Relaxed structures: Fm-3m LiF(100) on F-43m AlP(110)

8 cells of LiF(100) on 3 of AlP(110), with [011] along [001]; the film is strained by +3.3% and −2.6% in the plane and −0.1% along its normal. The learned potential PET-MAD placed the film on the substrate, for up to three pairs of terminations. DFT then relaxed up to 6 Å on each side of the interface, with the rest of the substrate held and the rest of the film rigid, and the same atoms of each slab alone.

The interface (30 Al, 72 F, 72 Li and 30 P atoms), relaxed in r2SCAN+rVV10:
204
Lattice="0 5.4636 0 -11.59 0 0 0 0 50.4" pbc="T T F"
P -7.732 1.223 7.097
P -3.868 1.223 7.097
P -0.005 1.223 7.097
Al -9.663 2.326 7.705
Al -5.799 2.326 7.705
Al -1.936 2.326 7.705
Al -7.728 0.003 9.12
Al -3.864 0.003 9.12
Al -0.001 0.003 9.12
P -9.66 4.099 9.214
P -5.797 4.099 9.214
P -1.934 4.099 9.214
P -7.727 1.342 11.113
P -3.863 1.342 11.113
P 0 1.342 11.113
Al -9.657 2.717 11.152
Al -5.794 2.717 11.152
Al -1.93 2.717 11.152
Al -7.727 0 13.059
Al -3.863 0 13.059
Al 0 0 13.059
P -9.658 4.098 13.059
P -5.795 4.098 13.059
P -1.932 4.098 13.059
P -7.727 1.366 14.991
P -3.863 1.366 14.991
P 0 1.366 14.991
Al -9.658 2.732 14.991
Al -5.795 2.732 14.991
Al -1.932 2.732 14.991
Al -7.727 0 16.923
Al -3.863 0 16.923
Al 0 0 16.923
P -9.658 4.098 16.923
P -5.795 4.098 16.923
P -1.932 4.098 16.923
P -7.727 1.366 18.855
P -3.863 1.366 18.855
P 0 1.366 18.855
Al -9.658 2.732 18.855
Al -5.795 2.732 18.855
Al -1.932 2.732 18.855
Al -3.855 0.021 20.817
Al -0.026 0.003 20.788
P -9.673 4.11 20.767
P -5.783 4.1 20.784
P -1.944 4.08 20.813
Al -7.723 5.446 20.758
P -7.731 1.376 22.664
P -0.014 1.38 22.724
Al -9.663 2.728 22.677
Al -5.804 2.75 22.728
P -3.874 1.38 22.789
Al -1.944 2.77 22.812
Al -7.776 5.309 24.429
Al -11.579 5.305 24.498
Al -3.888 5.319 24.602
P -9.652 3.974 24.657
P -5.85 4.035 24.694
P -1.927 4.042 24.788
F -7.953 0.883 25.926
F -11.238 0.743 26.055
Li -9.752 1.91 26.068
Li -6.631 2.177 26.175
F -4.077 0.555 26.259
Li -9.061 4.009 27.345
Li -3.022 4.338 27.285
Li -3.159 1.759 27.396
Li -5.924 4.175 27.386
Li -0.522 4.271 27.363
Li -0.511 1.681 27.498
F -10.587 2.954 27.503
F -4.47 3.138 27.542
F -7.468 3.17 27.458
F -1.764 0.274 27.631
F -1.772 2.979 27.716
Li -7.529 2.998 29.35
F -9.014 4.485 29.273
F -6.089 4.514 29.343
Li -10.453 3.002 29.427
Li -4.64 3.034 29.421
Li -1.78 0.291 29.505
F -3.26 1.646 29.528
F -0.263 1.626 29.517
F -8.991 1.674 29.535
F -6.105 1.683 29.536
F -0.245 4.423 29.488
Li -10.419 0.329 29.636
Li -4.669 0.347 29.65
Li -7.552 0.378 29.566
Li -1.794 3.049 29.553
F -3.242 4.444 29.563
F -10.425 0.308 31.514
F -7.559 0.308 31.485
F -4.68 0.32 31.53
F -1.75 0.316 31.501
Li -8.991 1.712 31.48
Li -6.11 1.717 31.482
Li -3.215 1.688 31.493
Li -0.308 1.682 31.487
F -1.752 3.045 31.49
F -10.433 3.059 31.479
F -7.555 3.081 31.46
F -4.674 3.064 31.492
Li -8.993 4.403 31.506
Li -6.108 4.41 31.491
Li -3.216 4.414 31.494
Li -0.303 4.409 31.477
Li -10.45 0.322 33.476
Li -7.553 0.322 33.476
Li -4.655 0.322 33.476
Li -1.758 0.322 33.476
F -9.001 1.688 33.476
F -6.104 1.688 33.476
F -3.206 1.688 33.476
F -0.309 1.688 33.476
Li -10.45 3.054 33.476
Li -7.553 3.054 33.476
Li -4.655 3.054 33.476
Li -1.758 3.054 33.476
F -9.001 4.419 33.476
F -6.104 4.419 33.476
F -3.206 4.419 33.476
F -0.309 4.419 33.476
F -10.45 0.322 35.457
F -7.553 0.322 35.457
F -4.655 0.322 35.457
F -1.758 0.322 35.457
Li -9.001 1.688 35.457
Li -6.104 1.688 35.457
Li -3.206 1.688 35.457
Li -0.309 1.688 35.457
F -10.45 3.054 35.457
F -7.553 3.054 35.457
F -4.655 3.054 35.457
F -1.758 3.054 35.457
Li -9.001 4.419 35.457
Li -6.104 4.419 35.457
Li -3.206 4.419 35.457
Li -0.309 4.419 35.457
Li -10.45 0.322 37.438
Li -7.553 0.322 37.438
Li -4.655 0.322 37.438
Li -1.758 0.322 37.438
F -9.001 1.688 37.438
F -6.104 1.688 37.438
F -3.206 1.688 37.438
F -0.309 1.688 37.438
Li -10.45 3.054 37.438
Li -7.553 3.054 37.438
Li -4.655 3.054 37.438
Li -1.758 3.054 37.438
F -9.001 4.419 37.438
F -6.104 4.419 37.438
F -3.206 4.419 37.438
F -0.309 4.419 37.438
F -10.45 0.322 39.419
F -7.553 0.322 39.419
F -4.655 0.322 39.419
F -1.758 0.322 39.419
Li -9.001 1.688 39.419
Li -6.104 1.688 39.419
Li -3.206 1.688 39.419
Li -0.309 1.688 39.419
F -10.45 3.054 39.419
F -7.553 3.054 39.419
F -4.655 3.054 39.419
F -1.758 3.054 39.419
Li -9.001 4.419 39.419
Li -6.104 4.419 39.419
Li -3.206 4.419 39.419
Li -0.309 4.419 39.419
Li -10.446 0.324 41.412
Li -7.548 0.324 41.412
Li -4.651 0.324 41.412
Li -1.753 0.324 41.412
F -8.999 1.687 41.403
F -6.102 1.687 41.403
F -3.204 1.687 41.403
F -0.307 1.687 41.403
Li -10.446 3.055 41.412
Li -7.548 3.055 41.412
Li -4.651 3.055 41.412
Li -1.753 3.055 41.412
F -8.999 4.419 41.403
F -6.102 4.419 41.403
F -3.204 4.419 41.403
F -0.307 4.419 41.403
Li -9 1.685 43.342
Li -6.103 1.685 43.342
Li -3.205 1.685 43.342
Li -0.308 1.685 43.342
Li -9 4.417 43.342
Li -6.103 4.417 43.342
Li -3.205 4.417 43.342
Li -0.308 4.417 43.342
F -10.446 0.322 43.423
F -7.548 0.322 43.423
F -4.651 0.322 43.423
F -1.753 0.322 43.423
F -10.446 3.054 43.423
F -7.548 3.054 43.423
F -4.651 3.054 43.423
F -1.753 3.054 43.423

The strained slab of Fm-3m LiF(100) alone (72 F and 72 Li atoms), relaxed in r2SCAN+rVV10:
144
Lattice="0 5.4636 0 -11.59 0 0 0 0 30.24" pbc="T T F"
F -10.625 0.28 7.169
F -7.728 0.28 7.17
F -4.83 0.279 7.17
F -1.933 0.279 7.169
Li -9.178 1.642 7.228
Li -6.281 1.642 7.23
Li -3.383 1.644 7.228
Li -0.486 1.644 7.228
F -10.625 3.011 7.17
F -7.728 3.011 7.17
F -4.83 3.011 7.17
F -1.933 3.011 7.169
Li -9.178 4.376 7.231
Li -6.281 4.375 7.231
Li -3.383 4.376 7.229
Li -0.485 4.376 7.229
Li -10.628 0.28 9.166
Li -7.73 0.28 9.166
Li -4.832 0.28 9.165
Li -1.935 0.279 9.164
F -9.177 1.646 9.176
F -6.279 1.646 9.176
F -3.382 1.646 9.176
F -0.485 1.646 9.176
Li -10.627 3.011 9.162
Li -7.73 3.011 9.163
Li -4.832 3.011 9.162
Li -1.935 3.011 9.166
F -9.177 4.378 9.176
F -6.279 4.378 9.176
F -3.381 4.377 9.176
F -0.484 4.378 9.176
F -10.626 0.281 11.158
F -7.729 0.28 11.158
F -4.831 0.281 11.158
F -1.934 0.281 11.158
Li -9.18 1.647 11.158
Li -6.282 1.646 11.158
Li -3.385 1.646 11.158
Li -0.487 1.646 11.158
F -10.626 3.012 11.158
F -7.729 3.012 11.158
F -4.831 3.012 11.158
F -1.934 3.012 11.158
Li -9.18 4.377 11.158
Li -6.282 4.377 11.158
Li -3.385 4.378 11.158
Li -0.487 4.378 11.158
Li -10.627 0.281 13.142
Li -7.73 0.281 13.142
Li -4.832 0.281 13.142
Li -1.935 0.281 13.142
F -9.178 1.647 13.142
F -6.281 1.647 13.142
F -3.384 1.647 13.142
F -0.486 1.647 13.142
Li -10.627 3.013 13.142
Li -7.73 3.013 13.142
Li -4.832 3.013 13.142
Li -1.935 3.013 13.142
F -9.178 4.379 13.142
F -6.281 4.379 13.142
F -3.384 4.379 13.142
F -0.486 4.379 13.142
F -10.627 0.281 15.123
F -7.73 0.281 15.123
F -4.832 0.281 15.123
F -1.935 0.281 15.123
Li -9.178 1.647 15.123
Li -6.281 1.647 15.123
Li -3.384 1.647 15.123
Li -0.486 1.647 15.123
F -10.627 3.013 15.123
F -7.73 3.013 15.123
F -4.832 3.013 15.123
F -1.935 3.013 15.123
Li -9.178 4.379 15.123
Li -6.281 4.379 15.123
Li -3.384 4.379 15.123
Li -0.486 4.379 15.123
Li -10.627 0.281 17.104
Li -7.73 0.281 17.104
Li -4.832 0.281 17.104
Li -1.935 0.281 17.104
F -9.178 1.647 17.104
F -6.281 1.647 17.104
F -3.384 1.647 17.104
F -0.486 1.647 17.104
Li -10.627 3.013 17.104
Li -7.73 3.013 17.104
Li -4.832 3.013 17.104
Li -1.935 3.013 17.104
F -9.178 4.379 17.104
F -6.281 4.379 17.104
F -3.384 4.379 17.104
F -0.486 4.379 17.104
F -10.627 0.281 19.085
F -7.73 0.281 19.085
F -4.832 0.281 19.085
F -1.935 0.281 19.085
Li -9.178 1.647 19.085
Li -6.281 1.647 19.085
Li -3.384 1.647 19.085
Li -0.486 1.647 19.085
F -10.627 3.013 19.085
F -7.73 3.013 19.085
F -4.832 3.013 19.085
F -1.935 3.013 19.085
Li -9.178 4.379 19.085
Li -6.281 4.379 19.085
Li -3.384 4.379 19.085
Li -0.486 4.379 19.085
Li -10.623 0.283 21.078
Li -7.726 0.283 21.078
Li -4.828 0.283 21.078
Li -1.931 0.283 21.078
F -9.177 1.647 21.069
F -6.279 1.647 21.069
F -3.382 1.647 21.069
F -0.484 1.647 21.069
Li -10.623 3.015 21.078
Li -7.726 3.015 21.078
Li -4.828 3.015 21.078
Li -1.931 3.015 21.078
F -9.177 4.379 21.069
F -6.279 4.379 21.069
F -3.382 4.379 21.069
F -0.484 4.379 21.069
Li -9.178 1.644 23.008
Li -6.28 1.644 23.008
Li -3.383 1.644 23.008
Li -0.485 1.644 23.008
Li -9.178 4.376 23.008
Li -6.28 4.376 23.008
Li -3.383 4.376 23.008
Li -0.485 4.376 23.008
F -10.623 0.282 23.09
F -7.725 0.282 23.09
F -4.828 0.282 23.09
F -1.93 0.282 23.09
F -10.623 3.013 23.09
F -7.725 3.013 23.09
F -4.828 3.013 23.09
F -1.93 3.013 23.09
